Relaxed structures from a DFT study of Cl on Te's site at the coherent twin boundary on (111) in CdTe (F-43m)

They can include metastable forms and reference structures, such as a clean host or a free molecule. Learned potentials proposed many of the starting structures, and made any amorphous part.

A guest at one site (Cd120ClTe119, charge +1), relaxed in r2SCAN:
240
Lattice="13.9106 -8.0313 0 0 16.0625 0 0 0 37.8799" pbc="T T T"
Te 11.585 -4.054 2.81
Te 6.938 -4.005 2.825
Te 4.606 0.025 2.811
Te 9.274 0 2.831
Te 2.325 3.977 2.811
Te 6.973 4.026 2.825
Te 11.629 4.03 2.811
Te 0 8.011 2.825
Te 4.637 8.031 2.831
Te 9.305 8.056 2.811
Te 2.282 12.06 2.811
Cl -0.001 16.061 2.832
Cd 9.244 -5.337 3.798
Cd 2.384 -1.377 3.803
Cd 11.59 -1.359 3.779
Cd 6.938 -1.326 3.778
Cd 4.667 2.694 3.799
Cd 9.293 2.686 3.778
Cd 0 2.756 3.805
Cd 2.321 6.672 3.779
Cd 6.973 6.705 3.778
Cd 11.53 6.656 3.802
Cd 0 10.674 3.798
Cd 4.619 10.717 3.778
Te 9.26 -5.346 6.621
Te 11.589 -1.354 6.609
Te 2.28 -1.316 6.602
Te 6.944 -1.328 6.609
Te 0.001 2.632 6.603
Te 4.652 2.686 6.621
Te 9.29 2.682 6.609
Te 2.322 6.677 6.609
Te 6.968 6.704 6.609
Te 11.632 6.715 6.602
Te 0.001 10.692 6.621
Te 4.623 10.713 6.609
Cd 11.564 -6.677 7.593
Cd 4.622 -2.668 7.553
Cd 9.26 -2.667 7.58
Cd 6.972 1.346 7.579
Cd 11.592 1.322 7.579
Cd 2.348 1.355 7.593
Cd 0.001 5.337 7.553
Cd 4.652 5.365 7.58
Cd 9.29 5.363 7.553
Cd 2.321 9.353 7.579
Cd 6.94 9.377 7.579
Cd 0 13.353 7.593
Te 11.591 -6.692 10.418
Te 4.63 -2.673 10.391
Te 9.27 -2.675 10.411
Te 2.321 1.339 10.418
Te 6.961 1.342 10.411
Te 11.594 1.333 10.411
Te 0.001 5.345 10.391
Te 4.643 5.356 10.412
Te 9.283 5.359 10.391
Te 2.319 9.364 10.411
Te 6.952 9.373 10.411
Te 0.001 13.383 10.418
Cd 9.268 -5.351 11.368
Cd 2.322 -1.34 11.372
Cd 6.948 -1.338 11.362
Cd 11.596 -1.346 11.362
Cd 0.001 2.68 11.372
Cd 4.644 2.681 11.368
Cd 9.28 2.683 11.362
Cd 2.316 6.685 11.362
Cd 6.964 6.694 11.362
Cd 11.591 6.691 11.372
Cd 0.001 10.701 11.368
Cd 4.633 10.714 11.362
Te 9.274 -5.354 14.199
Te 2.32 -1.339 14.2
Te 6.954 -1.339 14.193
Te 11.595 -1.34 14.193
Te 0.001 2.678 14.2
Te 4.639 2.677 14.199
Te 9.276 2.68 14.193
Te 2.318 6.691 14.193
Te 6.959 6.692 14.193
Te 11.593 6.692 14.2
Te 0.001 10.707 14.199
Te 4.637 10.711 14.193
Cd 6.955 -4.015 15.15
Cd 9.275 0 15.141
Cd 6.958 4.016 15.15
Cd 0.001 8.03 15.15
Cd 4.638 8.031 15.141
Cd 11.592 -4.015 15.151
Cd 0.001 0 15.151
Cd 4.639 0.001 15.151
Cd 2.321 4.016 15.151
Cd 11.593 4.014 15.151
Cd 9.273 8.032 15.151
Cd 2.32 12.045 15.151
Te 6.956 -4.015 17.984
Te 11.592 -4.015 17.985
Te 0.001 0 17.985
Te 4.638 0 17.985
Te 9.275 0 17.978
Te 2.32 4.016 17.985
Te 6.957 4.016 17.984
Te 11.593 4.015 17.985
Te 0.001 8.031 17.984
Te 4.638 8.031 17.978
Te 9.274 8.032 17.985
Te 2.319 12.046 17.985
Cd 11.593 -6.693 18.933
Cd 4.637 -2.677 18.933
Cd 9.274 -2.675 18.932
Cd 2.319 1.339 18.933
Cd 6.958 1.338 18.932
Cd 11.592 1.337 18.932
Cd 0.001 5.354 18.933
Cd 4.638 5.356 18.932
Cd 9.275 5.354 18.933
Cd 2.32 9.368 18.932
Cd 6.954 9.37 18.932
Cd 0.001 13.385 18.933
Te 11.593 -6.693 21.772
Te 4.637 -2.677 21.771
Te 9.274 -2.676 21.771
Te 2.319 1.339 21.772
Te 6.957 1.339 21.771
Te 11.592 1.338 21.771
Te 0 5.354 21.771
Te 4.638 5.355 21.771
Te 9.275 5.355 21.771
Te 2.319 9.369 21.771
Te 6.955 9.37 21.771
Te 0 13.386 21.772
Cd 9.274 -5.354 22.713
Cd 2.319 -1.338 22.716
Cd 6.955 -1.338 22.716
Cd 11.593 -1.339 22.716
Cd 0 2.677 22.716
Cd 4.638 2.678 22.713
Cd 9.274 2.678 22.716
Cd 2.318 6.692 22.716
Cd 6.956 6.693 22.716
Cd 11.593 6.693 22.716
Cd 0 10.708 22.713
Cd 4.637 10.709 22.716
Te 9.275 -5.355 25.556
Te 2.318 -1.338 25.558
Te 6.953 -1.339 25.558
Te 11.594 -1.339 25.558
Te 0 2.677 25.558
Te 4.636 2.677 25.556
Te 9.274 2.679 25.558
Te 2.317 6.692 25.558
Te 6.957 6.692 25.558
Te 11.593 6.693 25.558
Te 0 10.71 25.556
Te 4.637 10.711 25.558
Cd 6.958 -4.017 26.503
Cd 11.592 -4.017 26.504
Cd 0 0 26.503
Cd 4.636 0.001 26.504
Cd 9.274 0 26.495
Cd 2.318 4.015 26.504
Cd 6.952 4.014 26.503
Cd 11.593 4.017 26.504
Cd 0 8.035 26.503
Cd 4.637 8.032 26.495
Cd 9.275 8.032 26.504
Cd 2.317 12.048 26.504
Te 9.273 0.001 29.346
Te 4.637 8.032 29.346
Te 6.963 -4.02 29.355
Te 11.594 -4.016 29.356
Te 0 0 29.356
Te 4.635 -0.001 29.356
Te 2.316 4.015 29.356
Te 6.947 4.011 29.356
Te 11.592 4.018 29.356
Te 0 8.041 29.355
Te 9.275 8.03 29.356
Te 2.318 12.05 29.356
Cd 9.28 -5.358 30.301
Cd 2.316 -1.337 30.295
Cd 6.957 -1.34 30.282
Cd 11.592 -1.336 30.282
Cd 0 2.675 30.295
Cd 4.63 2.674 30.301
Cd 9.271 2.677 30.282
Cd 2.318 6.696 30.282
Cd 6.953 6.691 30.282
Cd 11.594 6.694 30.295
Cd 0 10.717 30.301
Cd 4.639 10.708 30.282
Te 2.317 -1.337 33.149
Te 6.959 -1.339 33.13
Te 11.591 -1.334 33.13
Te 0 2.676 33.149
Te 9.27 2.675 33.131
Te 2.319 6.697 33.13
Te 6.951 6.692 33.131
Te 11.593 6.694 33.149
Te 4.64 10.706 33.13
Te 9.287 -5.361 33.154
Te 4.623 2.67 33.154
Te -0.001 10.724 33.154
Cd 11.604 -6.699 34.097
Cd 4.643 -2.681 34.058
Cd 9.276 -2.677 34.067
Cd 2.306 1.332 34.097
Cd 6.953 1.336 34.067
Cd 11.59 1.342 34.066
Cd 0 5.363 34.057
Cd 4.633 5.355 34.067
Cd 9.266 5.351 34.058
Cd 2.32 9.373 34.066
Cd 6.956 9.367 34.067
Cd 0 13.4 34.097
Te 4.65 -2.684 36.909
Te 9.273 -2.673 36.917
Te 6.958 1.337 36.918
Te 11.589 1.336 36.917
Te 9.261 5.347 36.909
Te 0 5.37 36.909
Te 4.637 5.358 36.918
Te 2.321 9.368 36.917
Te 6.951 9.369 36.917
Te 11.591 -6.692 36.969
Te 2.318 1.339 36.969
Te 0 13.385 36.969
Cd 11.597 -3.987 37.844
Cd -0.001 0 37.804
Cd 4.658 -0.018 37.845
Cd 2.313 4.044 37.844
Cd 11.566 4.006 37.845
Cd 9.252 8.014 37.845
Cd 2.345 12.037 37.844
Cd 6.966 -4.022 37.864
Cd 9.274 0 37.87
Cd 6.945 4.01 37.864
Cd 0 8.044 37.864
Cd 4.637 8.031 37.87

A guest at one site (Cd120ClTe119, charge +1), relaxed in r2SCAN:
240
Lattice="13.9106 -8.0313 0 0 16.0625 0 0 0 37.8799" pbc="T T T"
Te 6.957 -4.017 2.832
Te 11.593 -4.016 2.832
Te 0 0 2.834
Te 4.636 -0.001 2.832
Te 9.273 0 2.835
Te 2.317 4.015 2.832
Te 6.953 4.014 2.832
Te 11.591 4.016 2.832
Te 0 8.034 2.831
Te 4.637 8.031 2.835
Te 9.274 8.03 2.832
Te 2.319 12.047 2.832
Cd 9.276 -5.356 3.773
Cd 2.318 -1.339 3.774
Cd 6.954 -1.34 3.772
Cd 11.594 -1.339 3.772
Cd 0 2.677 3.773
Cd 4.634 2.676 3.773
Cd 9.272 2.679 3.772
Cd 2.316 6.692 3.771
Cd 6.956 6.691 3.771
Cd 11.592 6.692 3.773
Cd 0 10.711 3.773
Cd 4.637 10.71 3.772
Te 9.276 -5.356 6.62
Te 2.316 -1.337 6.621
Te 6.95 -1.34 6.619
Te 11.595 -1.341 6.618
Te -0.001 2.676 6.621
Te 4.632 2.675 6.62
Te 9.273 2.683 6.618
Te 2.313 6.691 6.618
Te 6.958 6.691 6.618
Te 11.592 6.694 6.621
Te -0.001 10.713 6.619
Te 4.635 10.714 6.619
Cd 11.594 -6.694 7.564
Cd 4.631 -2.674 7.57
Cd 9.272 -2.675 7.551
Cd 2.314 1.337 7.565
Cd 6.955 1.339 7.551
Cd 11.59 1.338 7.551
Cd -0.001 5.349 7.569
Cd 4.636 5.356 7.551
Cd 9.277 5.358 7.57
Cd 2.318 9.369 7.551
Cd 6.953 9.37 7.551
Cd -0.001 13.39 7.565
Te 11.591 -6.692 10.424
Te 4.622 -2.668 10.429
Te 9.269 -2.673 10.406
Te 13.908 -2.69 10.428
Te 2.315 1.34 10.424
Te 6.957 1.341 10.406
Te 11.589 1.336 10.405
Te 4.638 5.358 10.405
Te 9.285 5.363 10.428
Te 13.909 5.357 10.424
Te 2.317 9.367 10.405
Te 6.949 9.372 10.406
Cd 9.265 -5.349 11.334
Cd 6.953 -1.334 11.342
Cd 11.588 -1.339 11.342
Cd 4.641 2.682 11.334
Cd 9.275 2.678 11.342
Cd 13.909 2.671 11.333
Cd 2.318 6.692 11.341
Cd 6.954 6.697 11.342
Cd 4.632 10.709 11.342
Cd 13.908 -5.365 11.371
Cd 2.305 -1.33 11.371
Cd 11.602 6.701 11.371
Te 13.909 -5.351 14.242
Te 9.259 -5.345 14.184
Te 2.317 -1.337 14.243
Te 6.957 -1.336 14.192
Te 11.587 -1.334 14.192
Te 4.648 2.686 14.184
Te 9.271 2.675 14.192
Te 13.909 2.664 14.183
Te 2.319 6.697 14.191
Te 6.95 6.696 14.192
Te 11.588 6.694 14.243
Te 4.636 10.706 14.192
Cd 13.908 -8.029 15.074
Cd 6.943 -4.008 15.138
Cd 11.565 -4.004 15.119
Cd 4.656 0.019 15.12
Cd 9.272 0.002 15.143
Cd 13.909 -0.01 15.137
Cd 2.343 4.027 15.118
Cd 6.964 4.023 15.137
Cd 11.595 3.99 15.118
Cd 4.635 8.033 15.143
Cd 9.25 8.051 15.12
Cd 2.312 12.022 15.119
Cl 13.907 -8.027 17.985
Te 6.971 -4.024 17.98
Te 11.628 -4.028 17.964
Te 4.605 -0.023 17.966
Te 9.272 0.001 17.985
Te 2.28 4.004 17.964
Te 6.937 4.007 17.979
Te 11.583 4.055 17.964
Te 4.637 8.032 17.985
Te 9.305 8.008 17.965
Te -0.001 8.053 17.979
Te 2.325 12.086 17.965
Cd 9.291 -2.685 18.933
Cd 6.938 1.328 18.933
Cd 11.589 1.359 18.932
Cd 4.617 5.347 18.932
Cd 2.32 9.39 18.933
Cd 6.972 9.359 18.932
Cd 11.533 -6.656 18.953
Cd 4.666 -2.692 18.954
Cd 13.909 -2.641 18.952
Cd 2.382 1.379 18.956
Cd 9.242 5.339 18.953
Cd -0.001 13.305 18.958
Te 11.631 -6.714 21.753
Te 4.654 -2.686 21.777
Te 9.29 -2.682 21.763
Te 2.28 1.317 21.755
Te 6.944 1.328 21.764
Te 11.59 1.355 21.763
Te 4.623 5.349 21.763
Te 9.259 5.345 21.776
Te 0.001 5.373 21.776
Te 2.323 9.386 21.763
Te 6.968 9.36 21.763
Te 0.001 13.43 21.756
Cd 9.289 -5.362 22.703
Cd 2.348 -1.354 22.74
Cd 6.973 -1.345 22.73
Cd 11.591 -1.32 22.729
Cd -0.001 2.709 22.739
Cd 4.624 2.669 22.704
Cd 9.261 2.666 22.729
Cd 2.322 6.71 22.729
Cd 6.94 6.687 22.729
Cd 11.565 6.678 22.739
Cd 0.001 10.725 22.704
Cd 4.652 10.697 22.73
Te 9.287 -5.361 25.535
Te 4.627 2.67 25.536
Te 0.002 10.721 25.536
Te 2.322 -1.34 25.56
Te 6.963 -1.343 25.557
Te 11.595 -1.333 25.556
Te 0.002 2.678 25.559
Te 9.27 2.674 25.556
Te 2.32 6.698 25.556
Te 6.952 6.688 25.556
Te 11.593 6.692 25.559
Te 4.645 10.705 25.557
Cd 6.969 -4.023 26.508
Cd 11.592 -4.011 26.514
Cd 0.002 -0.001 26.516
Cd 4.645 -0.001 26.515
Cd 9.276 -0.001 26.521
Cd 2.323 4.021 26.514
Cd 6.946 4.008 26.507
Cd 11.59 4.01 26.514
Cd 0.002 8.044 26.507
Cd 4.639 8.03 26.521
Cd 9.269 8.03 26.514
Cd 2.324 12.041 26.514
Te 6.962 -4.019 29.345
Te 11.594 -4.016 29.349
Te 4.64 -0.002 29.35
Te 2.321 4.015 29.349
Te 6.954 4.012 29.344
Te 11.594 4.013 29.349
Te 0.002 8.034 29.344
Te 9.275 8.03 29.349
Te 2.321 12.045 29.35
Te 0.002 -0.002 29.351
Te 9.276 -0.001 29.355
Te 4.639 8.03 29.355
Cd 9.277 -5.356 30.306
Cd 2.322 -1.341 30.303
Cd 6.958 -1.344 30.303
Cd 11.597 -1.338 30.302
Cd 0.002 2.677 30.302
Cd 4.638 2.675 30.306
Cd 9.273 2.677 30.302
Cd 2.318 6.693 30.302
Cd 6.958 6.688 30.302
Cd 11.593 6.691 30.302
Cd 0.002 10.708 30.306
Cd 4.642 10.709 30.302
Te 9.275 -5.356 33.139
Te 2.32 -1.341 33.137
Te 6.956 -1.341 33.137
Te 11.594 -1.34 33.137
Te 0.001 2.676 33.137
Te 4.638 2.675 33.139
Te 9.274 2.676 33.137
Te 2.319 6.692 33.136
Te 6.957 6.69 33.136
Te 11.593 6.691 33.137
Te 0.001 10.707 33.139
Te 4.639 10.707 33.137
Cd 11.594 -6.695 34.086
Cd 4.638 -2.679 34.087
Cd 9.276 -2.678 34.086
Cd 2.319 1.336 34.086
Cd 6.957 1.336 34.086
Cd 11.592 1.337 34.086
Cd 0.002 5.353 34.087
Cd 4.637 5.354 34.086
Cd 9.275 5.353 34.087
Cd 2.321 9.369 34.086
Cd 6.956 9.367 34.086
Cd 0.001 13.385 34.086
Te 11.593 -6.694 36.925
Te 4.638 -2.679 36.926
Te 9.275 -2.678 36.925
Te 2.318 1.337 36.925
Te 6.956 1.336 36.925
Te 11.592 1.338 36.925
Te 0 5.354 36.925
Te 4.637 5.354 36.925
Te 9.273 5.353 36.925
Te 2.32 9.369 36.925
Te 6.956 9.368 36.925
Te 0 13.385 36.925
Cd 6.957 -4.018 37.869
Cd 11.593 -4.017 37.869
Cd 0.001 -0.001 37.871
Cd 4.637 -0.001 37.869
Cd 9.274 -0.001 37.872
Cd 2.319 4.014 37.869
Cd 6.954 4.014 37.868
Cd 11.592 4.015 37.869
Cd 0 8.032 37.868
Cd 4.637 8.03 37.872
Cd 9.274 8.03 37.869
Cd 2.319 12.046 37.869
